Relaxed structures: amorphous Ge31Se57S12

A learned potential made each cell by melting and quenching, and DFT then relaxed it at 0 K.

A cell of the glass, with its volume free (31 Ge, 12 S and 57 Se atoms), relaxed in r2SCAN+rVV10:
100
Lattice="14.5034 0 0 0 14.5034 0 0 0 14.5034" pbc="T T T"
Se 4.454 11.564 0.144
Ge 4.885 5.125 0.234
S 11.46 5.911 0.327
Ge 11.625 3.684 0.374
S 0.949 11.079 0.386
Ge 11.501 12.895 0.502
Se 13.468 14.266 0.475
Ge 6.614 12.269 0.75
Se 11.942 10.583 0.796
S 2.731 4.97 0.856
Se 6.035 7.081 0.96
Se 8.269 10.632 1.075
Se 5.53 2.984 1.159
Se 9.767 2.626 1.384
Se 2.319 1.047 1.646
Se 13.489 3.476 1.82
Se 0.332 7.26 1.891
Ge 3.34 3.148 2.019
Ge 12.974 5.802 1.986
Se 10.226 13.817 2.257
Se 2.791 9.932 2.686
Se 6.028 13.432 2.773
Ge 9.202 11.789 2.966
Ge 12.61 10.485 3.08
Se 7.646 4.723 3.485
Ge 13.568 8.275 3.631
Se 4.194 6.878 3.839
Se 4.701 9.223 3.8
Se 14.214 12.09 3.835
Se 11.951 6.591 3.975
Se 2.916 3.813 4.245
Se 7.17 2.603 4.369
Se 10.599 10.51 4.366
Se 7.372 12.343 4.373
Ge 1.336 10.469 4.539
S 1.984 0.116 4.839
Ge 6.273 6.153 4.776
Se 10.555 3.41 5.117
Se 7.625 8.106 5.187
S 0.327 8.666 5.424
Ge 3.116 1.892 5.61
Se 5.272 1.05 6.159
Se 2.874 11.1 6.23
S 13.21 1.372 6.361
Ge 8.475 3.014 6.504
Ge 2.481 13.376 6.628
Ge 12.007 3.188 6.885
Se 8.627 0.435 6.961
Se 5.949 5.368 6.998
S 11.028 7.721 6.971
Se 13.616 4.939 7.178
Ge 6.761 7.585 7.344
Se 8.857 10.858 7.392
Se 2.092 2.76 7.562
Se 4.998 9.091 7.601
S 4.346 14.131 7.633
Ge 0.273 1.265 7.943
Se 0.792 13.475 8.244
Ge 12.554 6.742 8.286
Ge 9.755 8.891 8.409
Ge 9.943 0.854 8.778
S 10.944 2.843 8.893
Se 14.297 8.258 8.954
S 8.102 7.577 9.125
Se 11.362 13.515 9.262
Ge 9.715 11.795 9.397
Se 4.131 7.993 9.502
Ge 2.683 9.938 9.994
Se 14.016 1.864 10.08
Se 2.067 4.935 10.173
Se 10.805 9.882 10.29
Se 11.8 6.126 10.454
Se 7.717 12.393 10.543
Se 3.576 1.481 10.618
S 4.183 11.665 10.719
Ge 1.556 2.728 10.922
Se 8.623 4.923 10.939
Se 8.541 1.262 10.951
Ge 13.816 7.222 11.035
Se 14.215 11.712 11.678
Se 1.058 5.984 11.993
Ge 9.491 3.127 12.244
Se 6.616 9.327 12.18
Ge 8.704 13.659 12.279
Se 5.156 5.423 12.396
Se 8.891 6.686 12.45
Se 2.709 8.865 12.443
Ge 4.571 10.504 12.527
Se 11.795 2.822 12.661
Se 10.937 13.008 12.661
Se 4.46 2.037 12.765
S 2.145 13.823 12.789
Ge 0.596 9.957 13.011
Ge 6.61 7.152 13.144
Se 13.368 8.354 13.085
Se 0.807 2.807 13.179
Ge 0.36 12.886 13.661
Ge 2.467 1.262 13.805
Se 7.283 14.241 14.036
Se 8.312 3.473 14.265

A cell of the glass, with its volume free (31 Ge, 12 S and 57 Se atoms), relaxed in r2SCAN+rVV10:
100
Lattice="14.5633 0 0 0 14.5633 0 0 0 14.5633" pbc="T T T"
Ge 7.175 9.477 0.047
Ge 14.442 3.232 0.112
Ge 11.336 4.955 0.266
S 4.971 9.152 0.333
Se 4.188 12.909 0.333
Se 0.835 1.117 0.542
Se 2.266 6.813 0.59
Se 6.92 5.041 0.853
Se 13.697 11.679 0.977
Ge 0.012 6.513 1.292
Se 8.653 1.766 1.375
S 8.374 8.545 1.677
S 14.49 4.399 2.041
Se 12.708 0.77 2.175
Ge 8.562 3.992 2.219
Se 9.89 13.009 2.274
S 10.558 5.012 2.373
Se 14.061 8.426 2.606
Ge 13.762 13.29 2.721
Se 3.757 4.167 2.898
Ge 5.851 5.304 2.944
Se 1.556 13.398 3.139
Se 1.666 9.205 3.21
Ge 8.996 0.4 3.287
S 5.167 7.395 3.301
Se 5.854 10.812 3.324
Ge 6.957 8.718 3.382
Se 2.447 5.689 4.112
Se 9.684 11.598 4.118
Se 6.885 14.34 4.223
Se 7.55 4.335 4.337
Ge 12.375 0.768 4.535
Ge 7.424 12.064 4.597
Se 12.81 12.975 4.884
Se 10.157 1.38 5.116
Se 8.371 8.235 5.218
Ge 1.769 12.354 5.248
Se 13.398 5.796 5.312
Se 1.309 9.983 5.384
Se 13.966 2.077 5.6
Se 4.123 12.534 5.643
Se 1.967 4.476 6.046
Ge 12.122 7.281 6.378
Se 12.659 9.536 6.622
Ge 12.53 3.717 6.73
Se 4.779 8.794 6.668
Se 5.213 6.46 6.891
Ge 7.057 9.342 6.869
Se 7.314 11.688 6.957
Se 3.863 1.732 7.133
Se 1.106 13.411 7.291
Se 10.587 10.387 7.403
Ge 3.43 13.968 7.384
Ge 3.021 5.887 7.624
Se 10.431 6.485 7.716
Se 7.696 1.505 8.225
Se 1.829 7.846 8.247
Se 11.067 1.833 8.538
Se 14.275 3.954 8.5
Ge 5.414 1.217 8.842
Ge 9.933 8.574 8.81
Se 7.594 8.619 9.055
S 4.761 13.65 9.173
Se 10.742 14.213 9.511
S 2.905 4.812 9.592
Ge 12.747 2.877 9.896
Se 8.3 5.125 10.118
Ge 7.73 2.823 10.2
Ge 2.243 6.812 10.34
Se 5.437 2.635 10.75
Se 11.124 8.392 10.838
S 12.004 4.734 10.932
Se 9.056 11.684 10.983
Se 13.783 1.256 11.277
Ge 12.103 14.163 11.442
Ge 9.949 4.346 11.645
Se 5.198 10.997 11.57
Se 0.35 7.179 11.709
Se 13.197 12.063 11.665
Se 2.848 0.295 11.768
S 9.23 2.233 11.796
Se 3.962 7.501 11.82
Ge 9.772 9.78 12.207
Se 6.886 14.394 12.251
Ge 7.157 12.067 12.373
Se 7.918 8.379 12.671
Se 1.354 3.901 12.906
Ge 2.067 8.036 13.13
Ge 4.72 14.511 13.222
Se 1.849 10.379 13.43
Ge 2.417 1.863 13.506
S 9.587 5.459 13.546
Se 10.944 14.103 13.57
Ge 4.147 10.873 13.685
Ge 12.113 12.061 13.782
Se 12.167 2.889 14.097
S 10.936 10.16 14.078
Se 4.605 1.977 14.447
Se 12.721 6.844 14.413
S 7.628 11.65 14.51

A cell of the glass, with its volume free (31 Ge, 12 S and 57 Se atoms), relaxed in r2SCAN+rVV10:
100
Lattice="14.5081 0 0 0 14.5081 0 0 0 14.5081" pbc="T T T"
Se 7.919 0.965 0.145
Se 9.847 4.437 0.212
Se 3.866 6.546 0.403
Se 12.473 9.743 0.414
Ge 0.117 10.768 0.498
Se 9.403 8.18 0.612
Ge 13.757 4.025 0.669
Se 4.164 2.149 0.923
Se 4.045 12.495 1.105
S 12.781 6.041 1.204
Se 1.4 3.886 1.511
Ge 5.44 10.61 1.458
Se 10.936 1.627 1.569
Se 0.13 12.891 1.586
Ge 6.304 1.604 1.734
Ge 1.658 6.337 1.66
Se 1.637 9.623 1.987
Se 13.037 2.512 2.338
Ge 4.567 6.902 2.547
Se 7.58 10.866 2.471
Ge 2.104 11.909 2.467
Se 10.693 12.349 2.471
Se 6.888 6.696 3.037
S 7.235 3.146 3.062
Se 4.508 9.364 3.349
Se 6.048 14.331 3.255
Ge 10.717 0.091 3.357
Se 10.459 9.17 3.525
Se 10.042 6.842 3.556
Ge 6.886 8.956 3.763
Se 2.872 6.146 3.915
Se 13.588 10.418 4.419
Ge 7.201 1.454 4.548
Ge 11.938 12.107 4.483
S 12.582 14.248 4.62
Se 2.456 12.592 4.712
Se 2.234 2.045 5.032
Se 9.375 0.777 5.216
Se 4.224 3.29 5.167
S 11.615 4.476 5.357
Ge 10.274 6.189 5.835
Ge 9.842 9.575 5.775
Ge 0.632 11.503 5.837
Se 7.478 9.229 6.022
Se 10.434 11.792 6.303
Se 5.853 2.085 6.419
Se 8.122 5.349 6.442
Se 0.331 5.46 6.36
Ge 0.952 3.186 6.691
Se 13.499 1.909 7.058
Se 11.034 8.03 7.117
S 1.465 9.932 7.225
Ge 11.845 3.582 7.39
Se 3.739 6.705 7.502
Se 14.125 12.841 7.531
Se 4.506 10.609 7.867
Se 10.027 2.3 8.184
Ge 1.765 5.639 8.247
S 2.238 3.455 8.517
Ge 8.727 4.278 8.462
S 12.082 5.35 8.766
Se 8.482 11.161 8.836
Ge 4.142 8.495 8.939
Ge 0.736 11.246 8.917
Se 7.667 0.128 9.111
Ge 6.316 10.456 9.395
Se 6.623 3.878 9.476
S 6.24 8.238 9.648
Se 10.14 5.578 9.872
Se 2.443 12.456 10.086
Se 0.338 1.47 10.233
Se 13.785 9.806 10.158
Se 0.624 6.02 10.26
Ge 7.946 12.756 10.541
Ge 7.213 1.89 10.637
Ge 0.868 8.237 11.049
Se 3.18 8.725 11.084
Se 13.587 14.207 11.162
Se 5.928 11.813 11.328
S 9.127 2.336 11.703
S 8.559 8.971 11.728
Se 5.336 1.011 11.778
Ge 1.091 13.171 11.948
Se 7.92 6.859 11.994
Se 11.771 6.93 12.243
Se 9.677 12.716 12.192
Se 2.863 3.962 12.268
Ge 1.144 2.282 12.358
Se 13.552 3.324 12.931
Se 1.333 11.053 12.987
Ge 4.718 2.806 13.219
Se 2.08 0.324 13.376
S 6.386 4.315 13.433
Se 0.842 7.619 13.408
Ge 9.756 6.488 13.477
Ge 8.241 3.07 13.61
Ge 8.05 9.646 13.804
Ge 13.087 7.566 14.082
Se 8.556 11.975 14.098
S 5.815 9.343 14.158

A cell of the glass, with its volume free (31 Ge, 12 S and 57 Se atoms), relaxed in r2SCAN+rVV10:
100
Lattice="14.4827 0 0 0 14.4827 0 0 0 14.4827" pbc="T T T"
Se 3.459 2.107 0.069
S 8.645 14.23 0.092
Se 4.8 12.642 0.219
Se 12.497 5.409 0.345
S 11.864 12.478 0.261
Se 1.582 5.647 0.394
S 8.512 6.277 0.421
Se 4.698 10.294 0.489
Se 5.107 5.615 0.595
Se 10.714 8.828 0.648
Se 9.86 2.889 1.31
Se 14.238 10.053 1.347
Se 0.063 2.312 1.494
Ge 11.977 10.639 1.537
Ge 14.306 4.78 1.682
Ge 11.985 7.232 1.844
Ge 3.273 5.649 2.035
Ge 6.943 6.074 1.992
S 6.334 1.345 2.205
Ge 2.451 2.111 2.22
Ge 8.047 2.701 2.794
Se 13.985 8.198 2.779
Se 6.962 8.244 2.938
Se 2.849 7.778 2.951
Se 2.727 14.412 3.021
Se 7.687 12.329 3.069
Se 10.546 6.225 3.456
Se 3.186 3.856 3.627
S 7.272 4.618 3.658
S 13.861 13.235 3.672
Ge 7.146 0.016 3.831
Se 11.119 10.712 3.755
Se 14.433 5.284 3.997
Ge 4.857 8.318 4.06
Se 4.26 10.621 4.195
Se 8.899 1.425 4.591
Ge 1.085 14.183 4.777
Ge 6.241 11.737 4.863
Ge 12.206 5.495 4.954
Ge 12.73 11.865 5.041
Se 0.429 1.835 5.498
Se 5.654 13.917 5.589
Se 5.204 6.808 5.865
Se 11.724 3.553 6.091
Se 14.117 10.305 6.229
Se 8.933 7.044 6.313
S 12.722 7.244 6.304
Se 2.337 12.988 6.376
Se 7.37 10.473 6.505
Se 3.145 6.012 6.705
Se 11.44 12.879 6.731
Se 4.122 2.201 7.08
Ge 1.756 2.168 7.449
Ge 10.905 7.35 7.599
S 3.467 9.469 7.593
Ge 0.464 12.06 7.554
Se 13.323 13.787 7.859
S 1.052 4.152 8.066
Ge 13.128 4.352 8.082
Se 7.59 7.274 8.235
Ge 6.87 11.816 8.395
Ge 2.833 7.544 8.538
Se 10.71 9.549 8.482
Se 8.236 13.745 8.502
Se 4.671 12.668 8.785
Se 4.422 3.321 9.117
Se 1.469 0.6 9.245
Se 0.546 7.553 9.214
Se 12.366 2.355 9.37
Se 11.2 5.782 9.387
Ge 3.531 10.693 9.44
Ge 8.748 8.864 9.597
Se 1.238 11.501 9.81
Se 7.356 4.611 9.851
Se 7.237 10.512 10.308
Se 4.317 7.082 10.354
Ge 14.248 1.68 10.532
Se 5.198 1.617 10.579
Ge 9.242 5.735 10.78
Ge 0.27 9.24 10.886
Ge 8.519 13.826 10.857
Se 9.334 1.514 11.153
Ge 7.264 2.673 11.205
Ge 3.848 9.153 11.428
S 10.277 12.594 11.544
Se 12.729 9.537 11.668
Se 8.829 7.861 11.751
S 6.522 13.428 11.814
Se 0.655 3.388 12.015
Se 13.4 14.448 11.973
Se 10.409 4.451 12.445
Se 1.854 9.288 12.657
Se 5.601 9.339 13.044
Se 0.901 14.147 13.179
Se 6.739 3.213 13.463
Ge 1.247 1.922 13.732
Ge 9.875 12.532 13.756
Ge 7.035 12.813 13.915
Ge 8.786 4.181 14.122
S 8.308 10.951 14.073

A cell of the glass, with its volume free (31 Ge, 12 S and 57 Se atoms), relaxed in r2SCAN+rVV10:
100
Lattice="14.4316 0 0 0 14.4316 0 0 0 14.4316" pbc="T T T"
Ge 13.145 9.873 0.218
Se 11.006 10.876 0.55
Se 8.361 5.702 0.757
Se 6.926 2.406 0.865
Ge 12.51 12.688 1.144
Ge 14.301 2.766 1.171
Se 1.097 0.728 1.298
S 14.388 11.425 1.262
Se 11.205 7.148 1.508
Se 6.851 13.272 1.538
Se 13.408 7.925 1.575
Se 4.736 5.626 1.929
S 12.259 2.884 2.031
S 1.275 4.317 2.047
Ge 6.793 4.467 2.101
S 8.742 14.194 2.2
Se 4.527 9.222 2.322
Se 4.255 1.925 2.621
Se 8.192 8.995 2.867
Se 3.356 12.782 2.938
Ge 5.262 14.188 3.025
Ge 9.814 12.31 3.121
Se 11.941 13.648 3.151
Ge 10.291 8.083 3.5
Ge 4.539 7.274 3.68
Ge 4.173 10.835 4.037
Ge 12.909 3.38 4.104
Se 7.335 3.928 4.335
Se 13.37 5.713 4.36
Se 2.306 6.799 4.438
Se 11.815 9.613 4.401
Ge 5.517 2.382 4.573
Se 0.215 1.906 4.665
S 9.569 6.345 4.737
S 6.227 0.3 4.976
Ge 7.294 9.282 5.058
Se 6.179 11.38 5.177
Se 2.174 10.555 5.291
S 11.18 3.237 5.519
Ge 11.402 5.468 5.623
Se 5.856 7.465 5.635
Se 9.506 12.695 5.628
Ge 10.479 10.652 6.14
Se 3.958 3.154 6.214
Se 13.665 11.889 6.429
Se 2.531 6.849 6.744
Se 8.785 9.138 6.909
Ge 14.31 1.998 7.016
Ge 2.71 9.193 7.135
Se 0.401 4.276 7.558
Se 1.553 0.434 7.653
S 11.382 6.254 7.709
Se 12.393 0.872 7.792
Se 12.187 10.684 7.84
S 4.669 9.696 8.116
Ge 14.026 13.563 8.068
Se 6.098 0.665 8.178
Ge 5.22 2.885 8.196
Se 6.692 4.757 8.265
Ge 13.095 5.301 8.806
S 1.394 9.839 8.841
Se 9.477 2.144 9.444
Se 9.072 13.063 9.547
Ge 3.324 10.606 9.647
Se 3.534 12.964 9.621
S 14.164 7.024 9.786
Ge 7.752 0.581 9.882
Se 3.686 2.796 10.011
Ge 8.135 3.987 9.953
Se 7.163 9.575 10.022
Se 2.813 4.96 10.142
S 10.971 8.876 10.153
Se 13.978 12.48 10.163
Se 12.427 3.567 10.258
Se 9.236 5.906 10.723
Ge 8.489 11.268 11.021
Ge 1.616 13.357 10.979
Ge 12.749 7.975 11.251
Se 1.152 1.162 11.652
Ge 11.048 4.77 11.743
Se 5.855 6.561 11.809
Se 10.581 10.389 11.786
Se 6.753 3.364 11.927
Se 3.608 9.765 11.853
Se 6.867 0.992 12.09
Ge 5.96 9.867 12.054
Ge 3.717 5.598 12.282
Se 14.02 9.647 12.372
Se 7.06 11.864 12.819
Se 12.111 6.474 12.96
Se 1.776 12.397 13.145
Se 10.476 2.961 13.203
Se 14.247 3.577 13.39
Se 2.095 6.868 13.478
Se 3.745 3.651 13.643
Se 6.359 8.053 13.552
Se 12.565 14.068 13.598
Ge 0.479 14.346 13.586
Ge 8.367 3.688 13.943
Ge 1.712 4.681 14.319

A cell of the glass, with its volume free (31 Ge, 12 S and 57 Se atoms), relaxed in r2SCAN+rVV10:
100
Lattice="14.5057 0 0 0 14.5057 0 0 0 14.5057" pbc="T T T"
Ge 13.454 2.792 0.469
Ge 1.787 3.804 0.51
Se 5.481 3.782 0.757
Ge 13.296 10.725 0.866
S 8.929 11.694 0.974
Se 5.248 11.272 1.379
Ge 8.172 13.776 1.406
Ge 5.789 1.554 1.537
Se 12.596 12.892 1.482
S 9.965 0.588 1.559
Se 11.63 3.76 1.618
Se 0.775 2.056 1.786
Se 11.426 9.485 1.95
S 3.863 0.452 1.964
Se 2.534 5.445 2.119
Se 0.631 10.071 2.204
Se 8.631 5.416 2.258
Se 13.193 6.668 2.408
Ge 10.691 11.816 2.376
Ge 6.593 4.335 2.777
Ge 4.828 13.134 2.817
Ge 13.469 8.822 3.303
Se 6.938 2.102 3.54
Ge 0.585 5.705 3.503
Se 7.093 13.493 3.537
Se 13.009 0.709 3.552
Ge 12.305 2.858 3.728
Se 7.983 9.539 4.035
Se 5.426 5.714 4.349
Ge 9.334 5.055 4.505
Se 3.419 12.376 4.544
Se 4.651 10.304 4.635
Se 10.37 12.685 4.562
Se 14.137 4.028 4.855
Se 10.724 6.888 5.017
Se 1.607 7.304 4.992
Se 10.346 3.018 5.113
Se 3.282 3.191 5.267
Se 13.024 9.521 5.492
Ge 8.707 11.225 5.533
Se 2.392 1.067 5.597
Ge 7.255 5.322 5.836
Ge 8.969 8.231 5.789
Se 13.115 0.379 6.631
Ge 14.393 7.869 6.557
Se 7.138 12.642 6.697
Se 4.472 9.606 6.831
S 9.723 9.912 7.036
S 7.521 7.148 7.078
Se 6.857 3.444 7.193
Ge 0.73 1.274 7.303
Ge 4.478 3.568 7.333
Se 13.218 6.06 7.466
Se 3.549 5.655 8.13
Ge 5.843 11.174 8.068
Se 0.582 9.379 8.268
Se 0.566 3.393 8.369
S 4.298 12.647 8.843
Se 4.117 1.849 8.893
Se 10.203 12.683 8.892
Ge 13.217 14.234 8.924
Se 1.088 14.319 9.181
Se 12.4 12.063 9.458
S 9.286 4.377 9.645
Ge 12.781 7.007 9.603
Se 10.584 7.965 9.712
Se 7.378 10.52 9.793
Ge 2.324 3.03 9.942
Se 8.003 0.978 10.086
Se 3.84 9.105 10.064
Se 11.942 1.371 10.161
S 6.672 6.866 10.174
Se 0.261 8.136 10.227
Se 3.278 5.164 10.419
Ge 10.106 14.45 10.483
Ge 3.586 11.432 10.572
S 1.348 11.641 10.809
Ge 10.24 5.94 10.905
Ge 6.055 8.891 10.862
Ge 8.499 2.973 11.219
Se 12.501 5.304 11.222
S 6.462 3.718 11.766
Se 1.927 1.779 11.935
Ge 7.02 5.839 12.115
Se 4.886 12.351 12.321
Se 9.979 13.399 12.627
S 9.123 6.209 12.824
Ge 1.061 10.929 12.912
Se 13.349 10.149 13.072
Se 6.392 9.01 13.229
Se 9.752 2.984 13.254
Se 3.367 3.071 13.307
Se 2.712 9.384 13.603
Se 12.911 0.917 13.657
Se 5.616 6.841 13.739
Se 14.437 4.624 13.814
Ge 10.553 0.815 13.868
Ge 3.666 11.488 14.163
Se 1.629 12.738 14.39
S 6.773 0.241 14.469
